Relaxed structures from a DFT study of H2O adsorbed on bare Pt(111)

They can include metastable forms and reference structures, such as a clean host or a free molecule. Learned potentials proposed many of the starting structures, and made any amorphous part.

A slab (H2OPt64), relaxed in r2SCAN+rVV10 with the first 32 atoms held:
67
Lattice="11.1024 0 0 -5.5512 9.615 0 0 0 24" pbc="T T F"
Pt 0 1.603 5
Pt 2.776 1.603 5
Pt 5.551 1.603 5
Pt 8.327 1.603 5
Pt -1.388 4.006 5
Pt 1.388 4.006 5
Pt 4.163 4.006 5
Pt 6.939 4.006 5
Pt -2.776 6.41 5
Pt 0 6.41 5
Pt 2.776 6.41 5
Pt 5.551 6.41 5
Pt -4.163 8.814 5
Pt -1.388 8.814 5
Pt 1.388 8.814 5
Pt 4.163 8.814 5
Pt 1.388 0.801 7.266
Pt 4.163 0.801 7.266
Pt 6.939 0.801 7.266
Pt 9.715 0.801 7.266
Pt 0 3.205 7.266
Pt 2.776 3.205 7.266
Pt 5.551 3.205 7.266
Pt 8.327 3.205 7.266
Pt -1.388 5.609 7.266
Pt 1.388 5.609 7.266
Pt 4.163 5.609 7.266
Pt 6.939 5.609 7.266
Pt -2.776 8.012 7.266
Pt 0 8.012 7.266
Pt 2.776 8.012 7.266
Pt 5.551 8.012 7.266
Pt 1.386 2.397 9.504
Pt 4.164 2.4 9.511
Pt 6.942 2.397 9.504
Pt 9.715 2.398 9.511
Pt -0.001 4.801 9.504
Pt 2.776 4.801 9.509
Pt 5.553 4.801 9.509
Pt 8.329 4.801 9.504
Pt -1.387 7.216 9.527
Pt 1.391 7.205 9.51
Pt 4.164 7.207 9.509
Pt 6.938 7.205 9.511
Pt -2.771 9.607 9.521
Pt -0.005 9.607 9.523
Pt 2.777 9.612 9.504
Pt 5.551 9.612 9.504
Pt 0.001 1.591 11.792
Pt 2.77 1.608 11.785
Pt 5.56 1.608 11.788
Pt 8.329 1.591 11.792
Pt -1.387 3.991 11.791
Pt 1.39 3.992 11.791
Pt 4.165 3.997 11.794
Pt 6.94 3.992 11.791
Pt -2.787 6.378 11.786
Pt 0.015 6.377 11.785
Pt 2.782 6.396 11.793
Pt 5.549 6.396 11.793
Pt -4.18 8.799 11.787
Pt -1.383 8.789 11.822
Pt 1.409 8.8 11.785
Pt 4.166 8.803 11.791
O -1.427 8.911 14.139
H 4.654 0.093 14.285
H -2.345 9.185 14.286

A slab (H2OPt64), relaxed in r2SCAN+rVV10 with the first 32 atoms held:
67
Lattice="11.1024 0 0 -5.5512 9.615 0 0 0 24" pbc="T T F"
Pt 0 1.603 5
Pt 2.776 1.603 5
Pt 5.551 1.603 5
Pt 8.327 1.603 5
Pt -1.388 4.006 5
Pt 1.388 4.006 5
Pt 4.163 4.006 5
Pt 6.939 4.006 5
Pt -2.776 6.41 5
Pt 0 6.41 5
Pt 2.776 6.41 5
Pt 5.551 6.41 5
Pt -4.163 8.814 5
Pt -1.388 8.814 5
Pt 1.388 8.814 5
Pt 4.163 8.814 5
Pt 1.388 0.801 7.266
Pt 4.163 0.801 7.266
Pt 6.939 0.801 7.266
Pt 9.715 0.801 7.266
Pt 0 3.205 7.266
Pt 2.776 3.205 7.266
Pt 5.551 3.205 7.266
Pt 8.327 3.205 7.266
Pt -1.388 5.609 7.266
Pt 1.388 5.609 7.266
Pt 4.163 5.609 7.266
Pt 6.939 5.609 7.266
Pt -2.776 8.012 7.266
Pt 0 8.012 7.266
Pt 2.776 8.012 7.266
Pt 5.551 8.012 7.266
Pt 0.005 0.001 9.511
Pt 2.778 -0.001 9.504
Pt 5.555 0.002 9.511
Pt 8.333 -0.001 9.504
Pt -1.381 2.403 9.503
Pt 1.391 2.402 9.504
Pt 4.167 2.403 9.509
Pt 6.944 2.404 9.509
Pt -2.772 4.807 9.511
Pt 0.004 4.814 9.523
Pt 2.782 4.807 9.51
Pt 5.556 4.809 9.509
Pt -4.159 7.214 9.504
Pt -1.379 7.21 9.522
Pt 1.384 7.207 9.527
Pt 4.169 7.214 9.504
Pt 0.01 1.603 11.791
Pt 2.786 1.602 11.791
Pt 5.562 1.608 11.793
Pt 8.339 1.605 11.791
Pt -1.389 3.993 11.788
Pt 1.41 3.991 11.785
Pt 4.179 4.004 11.792
Pt 6.947 4.006 11.794
Pt -2.784 6.409 11.785
Pt 0.023 6.414 11.823
Pt 2.811 6.41 11.784
Pt 5.564 6.412 11.791
Pt -4.153 8.816 11.792
Pt -1.384 8.832 11.788
Pt 1.409 8.836 11.786
Pt 4.177 8.817 11.791
O -0.1 6.398 14.14
H -0.604 5.583 14.285
H -0.73 7.117 14.293

A slab (H2OPt64), relaxed in r2SCAN+rVV10 with the first 32 atoms held:
67
Lattice="11.1024 0 0 -5.5512 9.615 0 0 0 24" pbc="T T F"
Pt 0 1.603 5
Pt 2.776 1.603 5
Pt 5.551 1.603 5
Pt 8.327 1.603 5
Pt -1.388 4.006 5
Pt 1.388 4.006 5
Pt 4.163 4.006 5
Pt 6.939 4.006 5
Pt -2.776 6.41 5
Pt 0 6.41 5
Pt 2.776 6.41 5
Pt 5.551 6.41 5
Pt -4.163 8.814 5
Pt -1.388 8.814 5
Pt 1.388 8.814 5
Pt 4.163 8.814 5
Pt 1.388 0.801 7.266
Pt 4.163 0.801 7.266
Pt 6.939 0.801 7.266
Pt 9.715 0.801 7.266
Pt 0 3.205 7.266
Pt 2.776 3.205 7.266
Pt 5.551 3.205 7.266
Pt 8.327 3.205 7.266
Pt -1.388 5.609 7.266
Pt 1.388 5.609 7.266
Pt 4.163 5.609 7.266
Pt 6.939 5.609 7.266
Pt -2.776 8.012 7.266
Pt 0 8.012 7.266
Pt 2.776 8.012 7.266
Pt 5.551 8.012 7.266
Pt -1.386 2.398 9.511
Pt 1.387 2.398 9.503
Pt 4.166 2.4 9.511
Pt 6.943 2.397 9.503
Pt -2.772 4.801 9.504
Pt 0 4.801 9.504
Pt 2.777 4.802 9.509
Pt 5.554 4.802 9.509
Pt -1.386 7.217 9.526
Pt 1.392 7.205 9.51
Pt 4.166 7.207 9.509
Pt 6.939 7.206 9.511
Pt -5.55 9.613 9.504
Pt -2.77 9.608 9.521
Pt -0.004 9.607 9.523
Pt 2.779 9.612 9.504
Pt 0.004 1.591 11.791
Pt 2.773 1.609 11.785
Pt 5.563 1.608 11.789
Pt 8.332 1.593 11.791
Pt -1.384 3.992 11.791
Pt 1.393 3.993 11.791
Pt 4.168 3.998 11.794
Pt 6.943 3.993 11.791
Pt -2.784 6.38 11.786
Pt 0.018 6.378 11.784
Pt 2.785 6.396 11.792
Pt 5.552 6.396 11.793
Pt -4.177 8.8 11.788
Pt -1.378 8.79 11.823
Pt 1.413 8.801 11.785
Pt 4.17 8.804 11.791
O -1.446 8.89 14.141
H 4.474 0.157 14.296
H -2.399 8.985 14.286

A slab (H2OPt64), relaxed in rev-vdW-DF2 with the first 32 atoms held:
67
Lattice="11.1835 0 0 -5.5917 9.6852 0 0 0 24.1752" pbc="T T F"
Pt 0 1.615 5.037
Pt 2.796 1.615 5.037
Pt 5.591 1.615 5.037
Pt 8.388 1.615 5.037
Pt -1.398 4.035 5.037
Pt 1.398 4.035 5.037
Pt 4.193 4.035 5.037
Pt 6.99 4.035 5.037
Pt -2.796 6.457 5.037
Pt 0 6.457 5.037
Pt 2.796 6.457 5.037
Pt 5.592 6.457 5.037
Pt -4.193 8.878 5.037
Pt -1.398 8.878 5.037
Pt 1.398 8.878 5.037
Pt 4.193 8.878 5.037
Pt 1.398 0.807 7.319
Pt 4.193 0.807 7.319
Pt 6.99 0.807 7.319
Pt 9.786 0.807 7.319
Pt 0 3.228 7.319
Pt 2.796 3.228 7.319
Pt 5.592 3.228 7.319
Pt 8.388 3.228 7.319
Pt -1.398 5.65 7.319
Pt 1.398 5.65 7.319
Pt 4.193 5.65 7.319
Pt 6.99 5.65 7.319
Pt -2.796 8.07 7.319
Pt 0 8.07 7.319
Pt 2.796 8.07 7.319
Pt 5.592 8.07 7.319
Pt 1.396 2.417 9.573
Pt 4.195 2.419 9.579
Pt 6.992 2.416 9.573
Pt 9.786 2.417 9.579
Pt -2.794 4.838 9.574
Pt -0.001 4.838 9.574
Pt 2.796 4.838 9.578
Pt 5.593 4.838 9.578
Pt -1.397 7.269 9.593
Pt 1.401 7.26 9.579
Pt 4.195 7.261 9.578
Pt 6.989 7.26 9.579
Pt -5.591 9.684 9.574
Pt -2.792 9.679 9.589
Pt -0.005 9.678 9.591
Pt 2.797 9.683 9.574
Pt 0.001 1.606 11.874
Pt 2.791 1.622 11.867
Pt 5.6 1.621 11.871
Pt 8.39 1.607 11.874
Pt -1.397 4.024 11.874
Pt 1.4 4.026 11.874
Pt 4.196 4.03 11.876
Pt 6.991 4.025 11.874
Pt -2.805 6.432 11.868
Pt 0.013 6.431 11.867
Pt 2.802 6.447 11.875
Pt 5.59 6.447 11.876
Pt -4.209 8.868 11.87
Pt -1.392 8.86 11.905
Pt 1.417 8.868 11.868
Pt 4.197 8.871 11.874
O -1.464 8.962 14.279
H 4.478 0.179 14.423
H -2.43 9.039 14.415

A slab (H2OPt64), relaxed in vdW-DF2 with the first 32 atoms held:
67
Lattice="11.6431 0 0 -5.8215 10.0832 0 0 0 25.1688" pbc="T T F"
Pt 0 1.681 5.244
Pt 2.911 1.681 5.244
Pt 5.821 1.681 5.244
Pt 8.732 1.681 5.244
Pt -1.456 4.201 5.244
Pt 1.456 4.201 5.244
Pt 4.366 4.201 5.244
Pt 7.277 4.201 5.244
Pt -2.911 6.722 5.244
Pt 0 6.722 5.244
Pt 2.911 6.722 5.244
Pt 5.821 6.722 5.244
Pt -4.366 9.243 5.244
Pt -1.456 9.243 5.244
Pt 1.456 9.243 5.244
Pt 4.366 9.243 5.244
Pt 1.456 0.84 7.62
Pt 4.366 0.84 7.62
Pt 7.277 0.84 7.62
Pt 10.188 0.84 7.62
Pt 0 3.361 7.62
Pt 2.911 3.361 7.62
Pt 5.821 3.361 7.62
Pt 8.732 3.361 7.62
Pt -1.456 5.882 7.62
Pt 1.456 5.882 7.62
Pt 4.366 5.882 7.62
Pt 7.277 5.882 7.62
Pt -2.911 8.402 7.62
Pt 0 8.402 7.62
Pt 2.911 8.402 7.62
Pt 5.821 8.402 7.62
Pt 1.453 2.514 9.965
Pt 4.367 2.517 9.971
Pt 7.28 2.514 9.965
Pt 10.188 2.515 9.973
Pt -2.908 5.035 9.966
Pt -0.002 5.035 9.966
Pt 2.91 5.035 9.971
Pt 5.823 5.036 9.971
Pt -1.455 7.567 9.985
Pt 1.458 7.556 9.97
Pt 4.367 7.559 9.971
Pt 7.276 7.556 9.971
Pt -5.821 10.081 9.966
Pt -2.905 10.075 9.983
Pt -0.005 10.075 9.983
Pt 2.912 10.081 9.966
Pt 0 1.668 12.374
Pt 2.904 1.687 12.364
Pt 5.831 1.687 12.366
Pt 8.734 1.669 12.374
Pt -1.454 4.185 12.373
Pt 1.456 4.186 12.372
Pt 4.368 4.192 12.374
Pt 7.278 4.186 12.372
Pt -2.923 6.69 12.363
Pt 0.015 6.689 12.362
Pt 2.918 6.707 12.373
Pt 5.818 6.707 12.373
Pt -4.385 9.228 12.366
Pt -1.453 9.22 12.391
Pt 1.478 9.229 12.363
Pt 4.368 9.232 12.373
O -1.459 9.307 14.982
H -2.318 9.725 15.169
H -0.798 9.999 15.159

A slab (H2OPt64), relaxed in RPBE with the first 32 atoms held:
67
Lattice="11.2922 0 0 -5.6461 9.7794 0 0 0 24.4104" pbc="T T F"
Pt 0 1.63 5.085
Pt 2.824 1.63 5.085
Pt 5.646 1.63 5.085
Pt 8.469 1.63 5.085
Pt -1.412 4.074 5.085
Pt 1.412 4.074 5.085
Pt 4.234 4.074 5.085
Pt 7.058 4.074 5.085
Pt -2.824 6.52 5.085
Pt 0 6.52 5.085
Pt 2.823 6.52 5.085
Pt 5.646 6.52 5.085
Pt -4.234 8.965 5.085
Pt -1.412 8.965 5.085
Pt 1.412 8.965 5.085
Pt 4.234 8.965 5.085
Pt 1.412 0.815 7.39
Pt 4.234 0.815 7.39
Pt 7.058 0.815 7.39
Pt 9.881 0.815 7.39
Pt 0 3.26 7.39
Pt 2.823 3.26 7.39
Pt 5.646 3.26 7.39
Pt 8.469 3.26 7.39
Pt -1.412 5.705 7.39
Pt 1.412 5.705 7.39
Pt 4.234 5.705 7.39
Pt 7.058 5.705 7.39
Pt -2.824 8.149 7.39
Pt 0 8.149 7.39
Pt 2.823 8.149 7.39
Pt 5.646 8.149 7.39
Pt 0 0 9.666
Pt 8.469 0 9.666
Pt 1.41 2.442 9.666
Pt 4.235 2.444 9.669
Pt 7.059 2.442 9.666
Pt 9.881 2.443 9.669
Pt -2.822 4.888 9.666
Pt -0.001 4.888 9.666
Pt 2.822 4.888 9.669
Pt 5.646 4.888 9.668
Pt -1.412 7.34 9.678
Pt 1.413 7.333 9.668
Pt 4.234 7.334 9.669
Pt 7.056 7.332 9.668
Pt -2.818 9.775 9.678
Pt -0.005 9.775 9.678
Pt -0.001 1.627 11.987
Pt 2.819 1.637 11.984
Pt 5.65 1.636 11.983
Pt 8.47 1.627 11.988
Pt -1.412 4.07 11.987
Pt 1.411 4.07 11.987
Pt 4.234 4.073 11.989
Pt 7.057 4.07 11.987
Pt -2.83 6.506 11.98
Pt 0.007 6.507 11.981
Pt 2.825 6.515 11.988
Pt 5.643 6.514 11.987
Pt -4.246 8.96 11.981
Pt -1.413 8.957 12.02
Pt 1.422 8.96 11.983
Pt 4.234 8.962 11.987
O -1.378 9.031 14.751
H -0.447 9.295 14.849
H 3.775 0.083 14.853
